Relaxed point defects in Ni3Si2 (Cmcm)

Each is one defect in a periodic cell, named by the atoms that it adds and removes. Nearby atoms may have rearranged, and its site needn't be the most stable one. Unless it was free, the lattice is the bulk crystal's, which may come from another functional.

One interstitial C atom (CNi48Si32), relaxed in r2SCAN with the lattice free:
81
Lattice="6.0129 -5.3383 -6.8675 6.0575 -5.3608 6.9245 -6.0616 -5.415 6.8853" pbc="T T T"
Si 4.645 -5.994 -5.158
Ni 3.984 -4.2 -3.819
Ni 3.945 -6.63 -3
Ni 2.403 -8.141 -1.711
Si 6.033 -7.023 -1.699
Si 4.587 -4.782 -1.672
Ni 2.099 -5.54 -1.645
Ni 3.937 -6.628 -0.377
Si 7.898 -8.98 -0.349
Si 1.847 -3.662 -0.33
Si 4.191 -8.986 -0.241
Ni 6.036 -5.35 0.023
Si 1.798 -7.142 0.297
Ni 2.062 -9.508 0.422
Ni 6.031 -7.86 0.443
Ni 3.945 -4.086 0.435
Ni -0.001 -2.511 0.42
Ni 9.984 -9.418 0.467
Si 1.422 -11.376 1.736
Si 6.054 -9.732 1.679
Si -0.022 -9.095 1.738
Ni 8.265 -8.041 1.724
Ni -0.051 -6.65 1.724
Si 4.623 -5.977 1.748
Ni 2.21 -5.428 1.706
Si 0.099 -4.376 1.698
Ni 2.309 -2.717 1.735
Ni 6.008 -11.994 1.755
Ni 8.252 -10.779 1.756
Ni 3.864 -10.634 1.771
Ni 3.604 -7.983 1.752
Ni 2.045 -9.484 3.043
Ni 3.939 -4.092 3.048
Ni 0.005 -2.539 3.019
Si 4.159 -12.466 3.135
Ni 6.017 -7.897 3.053
Si 7.848 -12.448 3.242
Si 1.82 -7.086 3.192
Si -1.711 -6.718 3.316
Ni -0.011 -10.78 3.475
C 9.064 -8.03 3.486
Ni 6.021 -5.334 3.457
Si 7.721 -9.396 3.616
Si 4.19 -9.028 3.74
Si -1.838 -3.667 3.69
Si 1.851 -3.648 3.797
Ni 6.005 -13.576 3.913
Ni 2.071 -12.023 3.884
Ni -0.007 -8.217 3.878
Ni 3.965 -6.631 3.888
Ni 3.701 -13.398 5.197
Si 5.911 -11.738 5.234
Ni 3.8 -10.686 5.226
Si 1.387 -10.137 5.184
Ni 6.06 -9.465 5.208
Ni -2.255 -8.073 5.208
Ni 2.406 -8.132 5.179
Si 6.032 -7.019 5.194
Ni 2.146 -5.48 5.161
Ni -2.242 -5.336 5.176
Si 4.588 -4.738 5.196
Ni 0.002 -4.12 5.177
Si -0.044 -6.382 5.253
Ni 6.011 -13.604 6.512
Ni 2.065 -12.029 6.496
Ni -0.021 -8.255 6.489
Ni -3.974 -6.697 6.465
Ni 3.948 -6.607 6.51
Si 4.212 -8.973 6.635
Ni 6.058 -5.361 6.919
Si 1.819 -7.129 7.173
Si 4.163 -12.453 7.262
Ni 2.073 -9.486 7.309
Si -1.888 -7.134 7.281
Si 1.423 -11.332 8.604
Ni 3.911 -10.575 8.577
Si -0.023 -9.091 8.631
Ni 3.607 -7.973 8.643
Ni 2.065 -9.484 9.932
Ni 2.025 -11.915 10.751
Si 1.365 -10.12 12.09

One interstitial F atom (FNi48Si32), relaxed in r2SCAN with the lattice free:
81
Lattice="6.1041 5.4452 6.8842 -6.0406 5.3736 6.884 6.0405 -5.374 6.8841" pbc="T T T"
Si 1.498 -0.632 1.707
Ni 2.128 1.232 3.031
Ni 2.137 -1.218 3.836
Ni 0.002 2.468 3.864
Ni 3.768 -2.636 5.164
Ni 3.87 0.04 5.165
Si 1.413 0.652 5.164
Ni -2.423 2.552 5.164
Ni 2.472 2.621 5.164
Ni 2.137 -1.219 6.493
Ni 0.002 2.468 6.464
Ni -3.938 4.071 6.466
Ni 4.031 4.129 6.465
Si 4.267 1.735 6.605
Ni 6.123 5.413 6.918
Si 4.24 -1.71 7.211
Si 1.906 3.537 7.21
Ni 2.129 1.232 7.298
Ni 6.104 2.868 7.297
Si -1.881 3.528 7.319
Ni 2.261 5.344 8.513
Si 6.054 -3.715 8.601
Ni 6.081 -1.267 8.635
Si 1.498 -0.633 8.622
Ni 3.932 0.098 8.608
Si 6.168 1.011 8.63
Si 0.014 1.659 8.612
Ni 3.679 2.774 8.585
Ni 0.041 4.107 8.578
Si 4.679 4.784 8.596
Ni -2.109 5.472 8.604
Si 0.127 6.384 8.583
Ni 6.122 2.925 9.846
Si 4.16 -1.845 9.894
Ni 2.104 1.268 9.908
Ni 3.986 6.628 9.913
Si 7.946 -1.835 10.004
Si -1.801 3.664 10.002
Si 1.881 3.7 10.07
Ni 6.115 5.431 10.293
Si 4.274 1.69 10.481
Si -1.774 7.108 10.608
Ni 2.103 -1.303 10.746
Si 7.986 1.926 10.671
Ni 0.039 2.518 10.749
Ni 4.042 4.101 10.734
Si 1.888 7.101 10.652
Si 5.375 -1.213 12.048
Ni 3.691 0.21 12.048
Ni 8.709 0.337 12.049
Si 1.389 0.633 12.048
Ni 5.931 1.708 12.048
Ni 2.444 2.637 12.048
Si 6.186 3.876 12.048
Si -0.004 4.383 12.048
Ni 2.235 5.292 12.048
Si 4.661 5.974 12.049
Ni 0.059 6.638 12.048
Si 0.062 9.117 12.048
F 6.732 -0.275 12.053
Ni 0.039 2.517 13.347
Si 7.986 1.927 13.426
Ni 4.041 4.101 13.363
Si 1.888 7.101 13.445
Si 4.274 1.689 13.616
Ni 6.115 5.431 13.804
Si 1.881 3.699 14.027
Ni 2.104 1.268 14.188
Ni 10.086 1.34 14.191
Ni 3.986 6.628 14.184
Ni 6.122 2.925 14.25
Ni 8.433 2.714 15.512
Ni 3.679 2.773 15.512
Si 4.679 4.783 15.501
Ni 2.392 8.088 15.469
Ni 2.261 5.344 15.582
Ni 6.104 2.868 16.8
Ni 4.045 6.714 16.79
Ni 6.123 5.412 17.179
Ni 4.031 4.129 17.632
Si 4.831 6.123 18.932

One interstitial B atom (BNi48Si32), relaxed in r2SCAN with the lattice free:
81
Lattice="6.0689 5.3663 6.9189 -6.0408 5.3348 6.919 6.0408 -5.3349 6.9189" pbc="T T T"
Si 1.434 -0.623 1.729
Ni 2.061 1.28 3.056
Ni 2.116 -1.256 3.849
Ni -0.031 2.513 3.872
Ni 3.661 -2.726 5.184
Ni 3.882 -0.013 5.184
Si 1.437 0.62 5.184
Ni 2.411 2.623 5.184
Ni -2.261 2.765 5.184
Ni 2.116 -1.256 6.519
Ni -0.031 2.513 6.496
Ni -3.909 4.109 6.503
Ni 3.962 4.113 6.488
Si 4.212 1.733 6.608
Si 1.796 3.671 7.129
Si 4.243 -1.735 7.162
Ni 2.061 1.28 7.312
Ni 6.057 2.866 7.319
Si -1.886 3.514 7.366
Ni 3.829 0.006 8.522
Si 6.212 0.995 8.536
Si 6.054 -3.693 8.648
Ni 6.044 -1.251 8.628
Si 1.434 -0.623 8.639
Si 0.013 1.642 8.639
Ni 3.603 2.786 8.6
Si 4.671 4.736 8.641
Ni 2.256 5.286 8.607
Ni 0.004 4.084 8.659
Ni -2.212 5.341 8.765
Si 0.171 6.33 8.75
Si 4.155 -1.82 9.921
Ni 2.116 1.248 9.942
Ni 6.09 2.837 9.905
Si 1.849 3.609 10.049
Ni 3.949 6.552 9.986
Si -1.798 3.6 10.125
Si 7.836 -1.664 10.158
Si 4.375 1.398 10.239
Ni 6.067 5.342 10.393
Si 7.929 1.728 10.701
Si -1.829 7.068 10.679
Ni 2.132 -1.226 10.784
Ni 0.027 2.477 10.81
Ni 3.998 4.008 10.81
Si 1.901 7.147 10.767
Si 5.871 -0.974 12.103
Ni 8.151 -0.067 12.103
Ni 3.724 0.325 12.103
Si 1.377 0.643 12.103
Ni 6.001 1.312 12.103
B 4.326 2.477 12.103
Ni 2.312 2.693 12.103
Si 6.198 3.726 12.103
Si 0.047 4.344 12.103
Ni 2.226 5.325 12.103
Si 4.626 5.982 12.103
Ni 0.031 6.609 12.103
Si 0.028 9.054 12.103
Ni 0.027 2.477 13.396
Ni 3.998 4.008 13.396
Si 1.901 7.147 13.439
Si 7.929 1.728 13.504
Ni 6.067 5.342 13.813
Ni 0.036 10.69 13.837
Si 4.375 1.398 13.967
Si 1.849 3.609 14.157
Ni 3.949 6.552 14.22
Ni 2.116 1.248 14.264
Ni 10.032 1.287 14.258
Ni 6.09 2.837 14.301
Ni 2.337 7.984 15.542
Ni 8.378 2.65 15.583
Ni 3.603 2.786 15.606
Si 4.671 4.736 15.564
Ni 2.256 5.286 15.599
Ni 6.057 2.866 16.887
Ni 3.991 6.622 16.867
Ni 6.077 5.356 17.288
Ni 3.962 4.113 17.717
Si 4.621 5.951 19.022

One interstitial O atom (Ni48OSi32), relaxed in r2SCAN with the lattice free:
81
Lattice="6.1379 5.3965 6.8942 -6.0727 5.3234 6.8942 6.0727 -5.3234 6.8942" pbc="T T T"
Si 1.465 -0.613 1.709
Ni 2.133 1.212 3.016
Ni 0.015 0.02 3.441
Ni 2.123 -1.296 3.854
Ni 0.015 2.555 3.878
Ni 3.863 -2.55 5.165
Ni 3.889 0.059 5.165
Si 1.45 0.58 5.165
Ni 2.736 2.387 5.165
Ni -2.36 2.692 5.165
Ni 4.022 4.176 6.447
Ni 2.123 -1.296 6.475
Ni 0.015 2.555 6.451
Ni -3.986 4.085 6.47
Si 4.351 1.686 6.687
Ni 6.072 -5.314 6.898
Ni 0.015 0.02 6.888
Si 4.288 -1.571 7.181
Si 1.931 3.5 7.215
Ni 2.133 1.211 7.313
Ni 6.147 2.885 7.333
Si -1.898 3.563 7.325
Ni 2.311 5.349 8.455
Si 0.171 6.363 8.524
Si 6.125 -3.636 8.636
Ni 6.118 -1.204 8.637
Si 1.465 -0.613 8.62
Ni 3.97 0.176 8.633
Si 0.052 1.688 8.588
Ni 3.693 2.809 8.58
Ni 0.045 4.119 8.587
Si 4.727 4.802 8.598
Ni -2.102 5.5 8.59
Si 6.243 1.04 8.699
Si 4.175 -1.76 9.898
Ni 2.098 1.295 9.907
Ni 6.169 2.898 9.93
Ni 4.027 6.633 9.938
Si 8.004 -1.823 10.008
Si -1.784 3.752 10.042
Si 1.879 3.75 10.072
Ni 0 0.009 10.325
Si 4.229 1.788 10.538
Si -1.722 7.009 10.536
Si 8.113 1.781 10.582
Ni 0.06 2.549 10.737
Ni 4.046 4.145 10.729
Si 1.922 7.115 10.69
Ni 2.086 -1.239 10.753
Si 5.414 -0.981 12.059
Ni 7.598 -0.959 12.059
Ni 3.577 0.263 12.059
Si 1.319 0.702 12.059
O 7.743 0.974 12.059
Ni 5.775 1.32 12.059
Ni 2.431 2.679 12.059
Si 6.143 3.759 12.059
Si 0.014 4.385 12.059
Ni 2.247 5.297 12.059
Si 4.702 6.011 12.059
Ni 0.069 6.635 12.059
Si 0.01 9.065 12.059
Ni 0.06 2.549 13.381
Ni 4.046 4.145 13.388
Si 1.922 7.115 13.427
Si 8.113 1.781 13.535
Si 4.229 1.788 13.58
Si 1.879 3.75 14.045
Ni 2.098 1.295 14.21
Ni 10.185 1.416 14.224
Ni 6.169 2.898 14.187
Ni 4.027 6.633 14.179
Ni 3.693 2.809 15.537
Si 4.727 4.802 15.519
Ni 2.425 8.054 15.455
Ni 8.498 2.731 15.557
Ni 2.311 5.349 15.662
Ni 6.147 2.885 16.784
Ni 4.112 6.739 16.787
Ni 4.022 4.176 17.67
Si 4.686 6.061 18.953

One interstitial H atom (HNi48Si32), relaxed in r2SCAN with the lattice free:
81
Lattice="6.0073 5.2719 6.8974 -0.1177 10.6751 0 -6.0073 -5.2719 6.8974" pbc="T T T"
Ni -0.118 8.17 0.424
Si -1.475 -0.624 1.721
Si -0.043 1.625 1.733
Ni -0.068 4.056 1.733
Si -0.159 6.303 1.662
Si 1.268 10.038 1.723
Ni -2.125 1.218 3.042
Ni -0.102 8.138 3.019
Ni 1.938 11.915 3.034
Si 1.794 3.632 3.136
Si -1.892 3.591 3.194
Ni -0.137 10.638 3.459
Si -1.828 6.774 3.589
Si 1.739 7.009 3.694
Ni -2.108 -1.32 3.858
Ni -0.047 2.476 3.878
Ni 1.98 9.399 3.855
Ni -3.96 -2.439 5.175
Ni -3.799 0.171 5.175
Si -1.419 0.591 5.175
Ni -2.498 2.571 5.175
Ni 2.27 2.665 5.175
Si 0.054 4.321 5.175
Ni -2.2 5.171 5.175
Ni 2.178 5.366 5.175
Ni -0.099 6.574 5.175
Ni 3.487 7.835 5.175
H -2.468 8.397 5.175
Si -0.041 8.989 5.175
Ni 3.818 10.449 5.175
Si 1.338 11.256 5.175
Ni -2.108 -1.32 6.492
Ni -0.047 2.476 6.472
Ni 3.908 4.009 6.481
Ni -4.033 4.126 6.486
Ni 1.98 9.399 6.495
Si 4.034 12.321 6.529
Si -4.277 1.757 6.663
Si 1.739 7.009 6.656
Si -1.828 6.774 6.76
Ni -0.137 10.638 6.891
Si 4.137 8.911 7.121
Si -1.892 3.591 7.156
Si 1.794 3.632 7.214
Si -4.194 -1.7 7.333
Ni -2.125 1.218 7.308
Ni 3.895 6.519 7.316
Ni -4.025 6.648 7.293
Ni -0.102 8.138 7.331
Ni 1.938 11.915 7.316
Si -1.475 -0.624 8.629
Ni -3.957 0.184 8.634
Si -0.043 1.625 8.617
Ni -3.649 2.798 8.625
Ni -0.068 4.056 8.617
Ni -2.333 5.263 8.621
Ni 2.05 5.456 8.614
Ni -2.431 7.978 8.643
Ni 2.358 8.07 8.622
Si 1.268 10.038 8.627
Ni 3.674 10.535 8.626
Ni 3.577 13.25 8.604
Si -0.159 6.303 8.688
Ni -2.113 1.247 9.931
Si 1.814 3.571 9.914
Ni -0.118 8.17 9.926
Ni 1.982 11.92 9.954
Si -1.87 3.639 10.126
Ni -0.121 10.666 10.357
Si 1.731 7.029 10.584
Si -1.973 7.049 10.718
Ni -2.099 -1.263 10.767
Ni -0.058 2.483 10.755
Ni 1.975 9.398 10.761
Si -1.416 0.614 12.072
Si 0.073 4.336 12.072
Ni -0.09 6.586 12.072
Si -0.095 9.02 12.072
Si 1.371 11.297 12.072
Ni -0.058 2.483 13.39
Ni -0.121 10.666 13.788

One interstitial Mg atom (MgNi48Si32), relaxed in r2SCAN with the lattice free:
81
Lattice="6.0406 5.3547 6.8549 -6.0525 5.3706 6.8518 -6.0376 -5.4481 6.9251" pbc="T T T"
Si -1.35 -0.648 1.672
Ni -2.059 1.187 3.018
Ni -2.071 -1.261 3.823
Ni 0.033 2.415 3.884
Ni -3.717 -2.676 5.164
Ni -3.812 0.017 5.223
Si -1.374 0.563 5.17
Ni -2.27 2.659 5.155
Ni 2.293 2.699 5.159
Ni -2.027 -1.373 6.443
Si -4.108 1.976 6.382
Ni -3.826 4.242 6.424
Ni 3.887 4.233 6.434
Ni 0.031 2.43 6.461
Si -4.13 -1.714 7.241
Ni -6.016 2.989 7.195
Si -1.823 3.502 7.238
Mg -6.059 0.464 7.34
Ni -2.138 1.142 7.266
Si 1.9 3.478 7.278
Ni -3.666 2.69 8.531
Ni 0.031 4.069 8.549
Si -4.631 4.733 8.521
Ni -2.182 5.352 8.524
Ni 2.229 5.368 8.521
Si 0.023 6.328 8.495
Si -6.005 -3.839 8.627
Si -1.44 -0.712 8.599
Si 0.025 1.59 8.578
Ni -6.008 -1.475 8.756
Ni -3.886 -0.042 8.857
Si -6.042 0.422 9.903
Ni -2.019 1.222 9.864
Ni -6.019 2.75 9.851
Ni -3.921 6.569 9.871
Si -7.896 -1.971 10.019
Si -4.107 -1.954 9.999
Si -1.81 3.609 9.969
Si 1.874 3.622 9.969
Ni -6.013 5.303 10.283
Si -1.781 6.963 10.47
Si 1.856 7.002 10.492
Si -4.06 1.842 10.641
Ni -2.022 -1.399 10.744
Si -7.983 1.841 10.664
Ni 0.03 2.468 10.702
Ni -3.902 4.113 10.676
Ni -8.15 -0.102 11.82
Ni -3.818 -0.057 11.828
Si 0.052 4.332 11.91
Ni 0.03 6.649 11.907
Si 0.037 9.109 11.931
Si -1.412 0.578 11.999
Ni -6.003 1.13 12.01
Ni -2.279 2.658 12.017
Si -6.011 3.653 11.986
Si -4.593 5.94 12.019
Si -5.961 -1.17 12.116
Ni -2.144 5.349 12.089
Si -1.895 7.359 13.185
Ni -3.95 4.001 13.295
Si -7.873 1.549 13.423
Si -4.145 1.56 13.433
Ni 0.033 2.534 13.352
Ni 0.042 -0.023 13.674
Ni -6.017 5.291 13.775
Ni -6.011 2.714 14.095
Si -1.85 3.622 14.09
Ni -3.841 6.508 14.111
Ni -2.021 1.23 14.168
Ni -9.996 1.252 14.162
Ni -8.356 2.59 15.441
Ni -3.654 2.6 15.445
Si -4.557 4.657 15.448
Ni -2.296 8.017 15.379
Ni -2.138 5.265 15.722
Ni -6.007 2.748 16.714
Ni -3.97 6.604 16.708
Ni -6.016 5.291 17.145
Ni -3.945 3.99 17.588
Si -4.544 5.949 18.849
